Relaxed structures from a DFT study of Ag on W's site at the 1/2⟨111⟩ edge dislocation in W (Im-3m)

They can include metastable forms and reference structures, such as a clean host or a free molecule. Learned potentials proposed many of the starting structures, and made any amorphous part.

The host alone in the dipole's cell (W609), relaxed in PBEsol:
609
Lattice="39.8148 0 0 0.4843 31.2347 -2.5757 0 0 7.7272" pbc="T T T"
W 19.298 15.622 -1.289
W 0.711 15.689 -1.291
W 3.355 15.82 -1.294
W 16.659 15.758 -1.285
W 6.01 15.928 -1.294
W 14.013 15.882 -1.284
W 8.679 15.984 -1.291
W 11.351 15.967 -1.286
W 27.293 19.742 -1.306
W 29.903 19.706 -1.28
W 32.508 19.807 -1.268
W 24.691 19.887 -1.308
W 22.074 20.048 -1.298
W 35.114 19.969 -1.275
W 37.748 20.111 -1.284
W 0.592 20.234 -1.29
W 19.429 20.181 -1.29
W 3.273 20.338 -1.292
W 16.762 20.297 -1.286
W 5.968 20.417 -1.292
W 11.378 20.444 -1.288
W 14.076 20.389 -1.286
W 8.672 20.454 -1.29
W 28.317 24.321 -1.302
W 25.301 24.433 -1.316
W 34.634 24.492 -1.264
W 22.467 24.559 -1.306
W 37.432 24.605 -1.277
W 0.388 24.712 -1.285
W 19.689 24.674 -1.296
W 3.152 24.807 -1.289
W 16.925 24.777 -1.291
W 5.909 24.88 -1.291
W 8.663 24.918 -1.29
W 11.415 24.911 -1.289
W 14.168 24.86 -1.289
W 28.538 28.661 -1.289
W 31.413 28.692 -1.287
W 25.661 28.754 -1.287
W 34.294 28.821 -1.287
W 22.781 28.905 -1.289
W 19.92 29.047 -1.291
W 37.164 28.962 -1.286
W 40.011 29.09 -1.287
W 3.028 29.209 -1.289
W 17.08 29.176 -1.29
W 5.849 29.31 -1.29
W 14.257 29.288 -1.29
W 8.653 29.368 -1.29
W 11.45 29.361 -1.29
W 31.744 24.359 -1.244
W 5.374 9.097 -0.057
W 7.901 9.272 -0.063
W 26.541 22.044 -0.076
W 0.574 0.068 -0.001
W 17.627 0.074 -0.002
W 3.426 0.197 -0.001
W 14.772 0.211 -0.003
W 6.272 0.311 -0.003
W 11.928 0.324 0
W 9.102 0.365 -0.002
W 26.237 4.12 -0.001
W 29.012 4.095 0
W 31.789 4.123 0.001
W 23.454 4.192 0
W 34.573 4.195 -0.001
W 20.656 4.295 0.002
W 37.372 4.295 -0.003
W 0.37 4.408 -0.006
W 17.84 4.415 0.005
W 3.21 4.535 -0.011
W 14.991 4.553 0.006
W 6.105 4.687 -0.01
W 12.079 4.715 -0.001
W 9.092 4.819 0
W 23.569 8.638 -0.002
W 26.292 8.575 -0.002
W 29.019 8.553 -0.001
W 31.747 8.574 0.001
W 34.473 8.634 0.002
W 20.854 8.729 0.001
W 37.193 8.722 -0.002
W 18.154 8.838 0.008
W 39.9 8.827 -0.008
W 2.76 8.948 -0.023
W 15.489 8.967 0.025
W 10.375 9.293 0.041
W 29.024 13.022 -0.001
W 31.712 13.048 0.002
W 23.664 13.137 -0.005
W 26.337 13.055 -0.004
W 34.39 13.124 0.003
W 37.052 13.234 0.002
W 21.007 13.252 -0.004
W 18.364 13.384 -0.001
W 39.701 13.363 0
W 2.523 13.502 -0.004
W 15.731 13.528 0.002
W 5.157 13.643 -0.005
W 7.801 13.742 -0.004
W 13.098 13.666 0.002
W 10.452 13.753 0
W 26.379 17.54 -0.004
W 29.028 17.481 -0.001
W 31.679 17.525 0.002
W 34.318 17.644 0.003
W 23.742 17.667 -0.005
W 21.111 17.813 -0.002
W 36.952 17.787 0.001
W 18.472 17.949 0.001
W 39.592 17.923 -0.003
W 2.43 18.047 -0.005
W 5.097 18.148 -0.004
W 15.82 18.071 0.002
W 7.779 18.21 -0.003
W 10.469 18.216 0
W 13.152 18.166 0.002
W 29.042 21.943 -0.008
W 23.981 22.227 -0.038
W 34.084 22.198 0.042
W 36.724 22.336 0.015
W 21.334 22.366 -0.014
W 18.644 22.48 -0.005
W 39.41 22.451 0.004
W 2.309 22.551 -0.002
W 5.031 22.632 -0.004
W 15.933 22.578 0
W 7.758 22.68 -0.003
W 10.486 22.687 -0.001
W 13.212 22.65 0
W 27.516 26.476 0.012
W 30.499 26.459 -0.01
W 24.566 26.638 -0.007
W 33.462 26.607 0.008
W 21.699 26.785 -0.008
W 36.336 26.75 0.008
W 18.875 26.91 -0.005
W 39.164 26.873 0.003
W 2.158 26.982 0
W 16.072 27.02 -0.002
W 4.952 27.075 -0.002
W 7.733 27.134 -0.003
W 10.508 27.145 -0.001
W 13.285 27.104 -0.001
W 27.611 30.896 -0.001
W 30.434 30.886 0.001
W 24.773 30.991 0
W 33.269 30.965 0.001
W 21.919 31.123 0
W 36.119 31.087 -0.002
W 38.972 31.216 -0.001
W 12.895 9.13 0.063
W 31.534 22.018 0.076
W 7.845 6.914 1.249
W 25.276 1.925 1.288
W 28.077 1.872 1.288
W 30.875 1.887 1.288
W 22.458 2.027 1.288
W 33.684 1.962 1.288
W 36.509 2.071 1.286
W 19.623 2.152 1.289
W 39.346 2.193 1.285
W 2.385 2.325 1.284
W 16.77 2.29 1.288
W 13.895 2.44 1.286
W 5.261 2.467 1.286
W 8.141 2.579 1.281
W 11.014 2.568 1.288
W 28.098 6.325 1.287
W 30.85 6.332 1.288
W 22.591 6.436 1.289
W 25.346 6.362 1.287
W 33.605 6.383 1.288
W 19.829 6.534 1.292
W 36.364 6.465 1.286
W 17.058 6.646 1.3
W 39.13 6.564 1.281
W 2.091 6.674 1.271
W 4.908 6.789 1.259
W 14.248 6.765 1.31
W 11.331 6.902 1.325
W 25.418 10.831 1.284
W 28.12 10.79 1.286
W 30.826 10.796 1.288
W 33.528 10.847 1.29
W 22.728 10.913 1.284
W 36.219 10.936 1.29
W 20.054 11.022 1.287
W 38.894 11.047 1.286
W 17.401 11.149 1.293
W 1.731 11.175 1.279
W 4.355 11.326 1.27
W 14.775 11.3 1.302
W 6.958 11.479 1.267
W 9.565 11.543 1.288
W 12.173 11.461 1.306
W 25.469 15.328 1.282
W 28.136 15.262 1.285
W 30.808 15.269 1.289
W 33.473 15.345 1.292
W 22.818 15.442 1.282
W 36.123 15.464 1.291
W 20.178 15.576 1.286
W 38.766 15.598 1.287
W 1.592 15.734 1.284
W 17.539 15.713 1.289
W 14.896 15.843 1.292
W 4.239 15.86 1.282
W 12.24 15.945 1.291
W 6.899 15.954 1.283
W 9.57 15.986 1.287
W 28.16 19.714 1.275
W 30.771 19.728 1.303
W 25.556 19.831 1.266
W 33.374 19.859 1.308
W 22.949 19.998 1.275
W 35.988 20.019 1.298
W 20.313 20.139 1.283
W 38.631 20.153 1.289
W 1.483 20.271 1.284
W 17.653 20.26 1.289
W 4.17 20.368 1.283
W 6.868 20.434 1.285
W 12.279 20.43 1.289
W 14.973 20.361 1.29
W 9.574 20.456 1.287
W 29.625 24.324 1.299
W 26.275 24.38 1.251
W 32.724 24.407 1.321
W 23.402 24.519 1.266
W 35.573 24.53 1.308
W 20.612 24.637 1.277
W 38.357 24.642 1.296
W 1.31 24.745 1.289
W 17.846 24.744 1.283
W 4.072 24.835 1.286
W 15.086 24.835 1.286
W 6.828 24.897 1.285
W 9.581 24.921 1.286
W 12.332 24.898 1.287
W 26.622 28.712 1.289
W 29.496 28.658 1.29
W 32.372 28.73 1.287
W 23.739 28.854 1.287
W 35.253 28.87 1.289
W 20.871 29.001 1.285
W 38.115 29.006 1.289
W 1.142 29.131 1.288
W 18.025 29.135 1.285
W 3.97 29.246 1.286
W 6.786 29.336 1.286
W 12.384 29.343 1.285
W 15.196 29.254 1.286
W 9.586 29.373 1.285
W 3.644 8.994 2.544
W 6.228 9.16 2.504
W 8.746 9.3 2.54
W 27.375 21.989 2.507
W 24.843 22.174 2.525
W 18.579 0.028 2.575
W 1.525 0.112 2.575
W 4.377 0.238 2.574
W 15.724 0.166 2.573
W 7.218 0.338 2.571
W 12.874 0.291 2.574
W 10.042 0.362 2.574
W 27.162 4.106 2.575
W 29.937 4.099 2.576
W 32.715 4.143 2.576
W 24.383 4.164 2.575
W 35.505 4.226 2.575
W 21.59 4.258 2.577
W 38.307 4.331 2.572
W 1.313 4.449 2.568
W 18.781 4.373 2.579
W 15.946 4.505 2.583
W 4.167 4.583 2.566
W 7.089 4.737 2.574
W 13.058 4.661 2.581
W 10.076 4.81 2.566
W 24.476 8.614 2.573
W 27.2 8.563 2.574
W 29.928 8.555 2.576
W 32.656 8.59 2.577
W 21.758 8.696 2.575
W 35.381 8.661 2.577
W 19.052 8.8 2.581
W 38.097 8.755 2.572
W 0.982 8.865 2.564
W 16.375 8.921 2.593
W 13.754 9.07 2.625
W 11.222 9.255 2.642
W 27.232 13.038 2.573
W 29.921 13.024 2.576
W 24.553 13.105 2.571
W 32.606 13.068 2.578
W 21.891 13.211 2.572
W 35.279 13.158 2.579
W 19.244 13.339 2.573
W 37.936 13.276 2.577
W 0.766 13.408 2.574
W 16.608 13.479 2.577
W 3.401 13.55 2.571
W 13.976 13.623 2.578
W 6.037 13.683 2.571
W 11.336 13.732 2.577
W 8.685 13.758 2.573
W 27.261 17.511 2.572
W 29.912 17.485 2.576
W 24.62 17.62 2.571
W 32.56 17.559 2.578
W 35.196 17.691 2.579
W 21.989 17.765 2.573
W 37.831 17.833 2.575
W 19.353 17.905 2.576
W 0.66 17.966 2.572
W 16.706 18.032 2.578
W 3.317 18.084 2.571
W 14.043 18.138 2.578
W 5.99 18.174 2.572
W 8.675 18.218 2.573
W 11.364 18.205 2.577
W 29.852 21.942 2.608
W 32.369 22.081 2.645
W 34.953 22.247 2.606
W 22.222 22.322 2.556
W 19.544 22.444 2.569
W 37.614 22.377 2.586
W 0.499 22.486 2.577
W 16.838 22.547 2.574
W 3.215 22.581 2.573
W 14.12 22.63 2.576
W 5.94 22.652 2.572
W 8.668 22.687 2.574
W 11.396 22.68 2.575
W 28.518 26.434 2.583
W 31.505 26.504 2.575
W 25.536 26.583 2.568
W 22.649 26.739 2.567
W 34.427 26.658 2.584
W 37.282 26.793 2.582
W 19.814 26.87 2.57
W 40.102 26.91 2.578
W 3.091 27.016 2.575
W 17.005 26.985 2.573
W 5.88 27.099 2.573
W 8.659 27.144 2.574
W 11.433 27.137 2.574
W 14.212 27.08 2.574
W 28.553 30.881 2.576
W 31.377 30.904 2.578
W 25.72 30.953 2.575
W 34.218 31.003 2.575
W 22.871 31.078 2.576
W 37.07 31.13 2.574
W 20.016 31.216 2.575
W 3.022 6.712 3.842
W 5.87 6.835 3.829
W 8.96 6.919 3.85
W 5.223 11.382 3.842
W 7.826 11.514 3.847
W 26.424 19.783 3.843
W 23.821 19.944 3.848
W 27.263 24.341 3.824
W 24.346 24.479 3.839
W 21.538 24.598 3.849
W 26.212 1.9 3.864
W 29.009 1.869 3.864
W 31.809 1.906 3.864
W 23.399 1.989 3.864
W 34.625 1.996 3.863
W 20.57 2.109 3.864
W 37.453 2.111 3.861
W 0.48 2.236 3.86
W 17.724 2.243 3.864
W 3.342 2.372 3.861
W 14.856 2.39 3.863
W 6.223 2.512 3.862
W 11.973 2.531 3.86
W 9.099 2.584 3.859
W 26.263 6.345 3.863
W 29.015 6.322 3.863
W 31.768 6.345 3.864
W 23.51 6.408 3.864
W 34.524 6.407 3.863
W 20.75 6.499 3.866
W 37.286 6.497 3.861
W 0.238 6.599 3.854
W 17.984 6.607 3.872
W 15.193 6.724 3.884
W 12.319 6.864 3.899
W 26.317 10.813 3.861
W 29.022 10.786 3.862
W 31.728 10.808 3.865
W 23.623 10.882 3.859
W 34.426 10.873 3.866
W 20.943 10.983 3.861
W 37.113 10.971 3.865
W 18.283 11.105 3.866
W 39.78 11.088 3.86
W 2.609 11.222 3.852
W 15.648 11.246 3.875
W 13.041 11.413 3.883
W 10.437 11.53 3.874
W 26.357 15.299 3.859
W 29.026 15.257 3.862
W 31.697 15.288 3.866
W 23.7 15.4 3.858
W 34.357 15.382 3.868
W 21.057 15.53 3.86
W 37.005 15.508 3.866
W 39.646 15.643 3.862
W 18.419 15.668 3.864
W 2.473 15.777 3.859
W 15.778 15.802 3.867
W 5.124 15.896 3.857
W 13.127 15.916 3.867
W 7.788 15.973 3.86
W 10.461 15.981 3.864
W 29.031 19.7 3.861
W 31.639 19.763 3.882
W 34.242 19.915 3.88
W 21.195 20.095 3.857
W 36.866 20.066 3.87
W 18.543 20.222 3.863
W 39.518 20.194 3.863
W 2.377 20.306 3.859
W 15.868 20.331 3.866
W 5.068 20.395 3.859
W 7.77 20.447 3.861
W 13.178 20.412 3.865
W 10.476 20.453 3.863
W 30.748 24.328 3.899
W 33.686 24.453 3.89
W 36.505 24.568 3.879
W 18.767 24.71 3.857
W 39.28 24.678 3.868
W 2.231 24.777 3.863
W 16.005 24.807 3.861
W 4.991 24.859 3.861
W 7.746 24.91 3.861
W 10.498 24.918 3.862
W 13.25 24.881 3.863
W 27.58 28.676 3.862
W 30.454 28.664 3.868
W 24.7 28.804 3.863
W 33.333 28.774 3.864
W 36.209 28.917 3.865
W 21.824 28.954 3.862
W 39.063 29.049 3.865
W 18.972 29.091 3.861
W 2.086 29.171 3.863
W 16.137 29.217 3.861
W 4.911 29.28 3.861
W 13.319 29.318 3.862
W 7.72 29.355 3.861
W 10.518 29.371 3.861
W 16.675 0.12 5.149
W 5.325 0.277 5.149
W 13.822 0.253 5.149
W 8.161 0.356 5.148
W 36.437 4.259 5.15
W 39.246 4.369 5.147
W 2.259 4.491 5.142
W 5.133 4.634 5.141
W 11.078 4.768 5.138
W 25.383 8.593 5.149
W 22.663 8.666 5.15
W 39 8.79 5.146
W 1.873 8.905 5.135
W 4.513 9.043 5.108
W 7.064 9.223 5.073
W 28.128 13.027 5.149
W 25.445 13.078 5.147
W 22.776 13.173 5.147
W 20.125 13.295 5.149
W 1.645 13.455 5.149
W 4.278 13.598 5.147
W 6.918 13.717 5.147
W 28.144 17.49 5.149
W 25.499 17.578 5.147
W 22.866 17.716 5.147
W 38.711 17.879 5.15
W 1.544 18.007 5.147
W 4.206 18.118 5.147
W 6.884 18.195 5.148
W 28.222 21.95 5.107
W 25.703 22.114 5.087
W 23.107 22.276 5.124
W 20.442 22.405 5.142
W 17.742 22.515 5.149
W 4.122 22.608 5.148
W 6.849 22.669 5.148
W 29.501 26.424 5.15
W 23.604 26.691 5.143
W 20.755 26.829 5.144
W 17.939 26.949 5.148
W 4.022 27.047 5.15
W 6.807 27.119 5.149
W 9.584 27.147 5.15
W 15.141 27.052 5.15
W 26.667 30.92 5.15
W 39.438 0.025 5.151
W 2.475 0.155 5.151
W 10.984 0.347 5.151
W 25.311 4.14 5.151
W 28.087 4.098 5.151
W 30.862 4.108 5.152
W 22.523 4.224 5.152
W 33.643 4.167 5.151
W 19.72 4.333 5.154
W 16.895 4.459 5.158
W 14.028 4.606 5.156
W 8.095 4.783 5.159
W 28.109 8.556 5.15
W 30.838 8.562 5.152
W 33.565 8.611 5.153
W 36.287 8.69 5.151
W 19.952 8.763 5.154
W 17.263 8.878 5.164
W 14.616 9.017 5.187
W 12.057 9.2 5.225
W 9.556 9.3 5.156
W 30.817 13.033 5.153
W 33.499 13.094 5.154
W 36.167 13.195 5.154
W 38.819 13.319 5.152
W 17.486 13.431 5.151
W 14.854 13.576 5.154
W 12.218 13.703 5.154
W 9.568 13.762 5.151
W 30.796 17.5 5.153
W 33.439 17.599 5.154
W 36.074 17.739 5.153
W 20.233 17.86 5.151
W 17.589 17.991 5.153
W 14.932 18.106 5.154
W 9.572 18.22 5.15
W 12.259 18.188 5.153
W 30.696 21.969 5.212
W 33.223 22.144 5.207
W 35.836 22.293 5.172
W 38.511 22.415 5.158
W 1.403 22.52 5.151
W 15.027 22.605 5.152
W 9.577 22.69 5.15
W 12.304 22.668 5.151
W 26.515 26.529 5.15
W 32.489 26.555 5.16
W 35.384 26.706 5.16
W 38.225 26.834 5.156
W 1.223 26.947 5.152
W 12.358 27.123 5.15
W 29.493 30.877 5.152
W 32.322 30.931 5.153
W 23.822 31.033 5.152
W 35.168 31.044 5.15
W 20.968 31.17 5.151
W 38.021 31.173 5.15
W 27.145 1.883 6.44
W 29.942 1.875 6.44
W 32.746 1.932 6.439
W 24.338 1.955 6.439
W 35.566 2.032 6.438
W 21.514 2.067 6.44
W 18.675 2.197 6.44
W 38.399 2.151 6.436
W 1.431 2.28 6.436
W 15.814 2.339 6.439
W 4.301 2.42 6.437
W 7.182 2.55 6.437
W 12.933 2.49 6.436
W 10.057 2.582 6.439
W 27.18 6.332 6.438
W 29.932 6.325 6.439
W 24.428 6.383 6.439
W 32.686 6.362 6.44
W 35.443 6.435 6.438
W 21.671 6.466 6.441
W 38.208 6.53 6.435
W 1.163 6.636 6.427
W 18.907 6.569 6.446
W 3.961 6.749 6.414
W 6.849 6.882 6.393
W 27.218 10.799 6.437
W 29.924 10.788 6.439
W 32.628 10.825 6.441
W 21.834 10.947 6.436
W 24.52 10.855 6.435
W 35.323 10.903 6.442
W 38.004 11.008 6.439
W 0.849 11.131 6.434
W 19.167 11.063 6.44
W 16.523 11.196 6.447
W 3.483 11.273 6.424
W 6.089 11.435 6.417
W 8.694 11.537 6.429
W 27.245 15.277 6.436
W 29.917 15.258 6.44
W 32.586 15.313 6.443
W 24.584 15.362 6.433
W 35.241 15.422 6.443
W 21.937 15.485 6.435
W 37.885 15.553 6.44
W 16.128 6.685 6.456
W 13.293 6.811 6.466
W 10.273 6.921 6.451
W 13.906 11.357 6.457
W 11.304 11.501 6.456
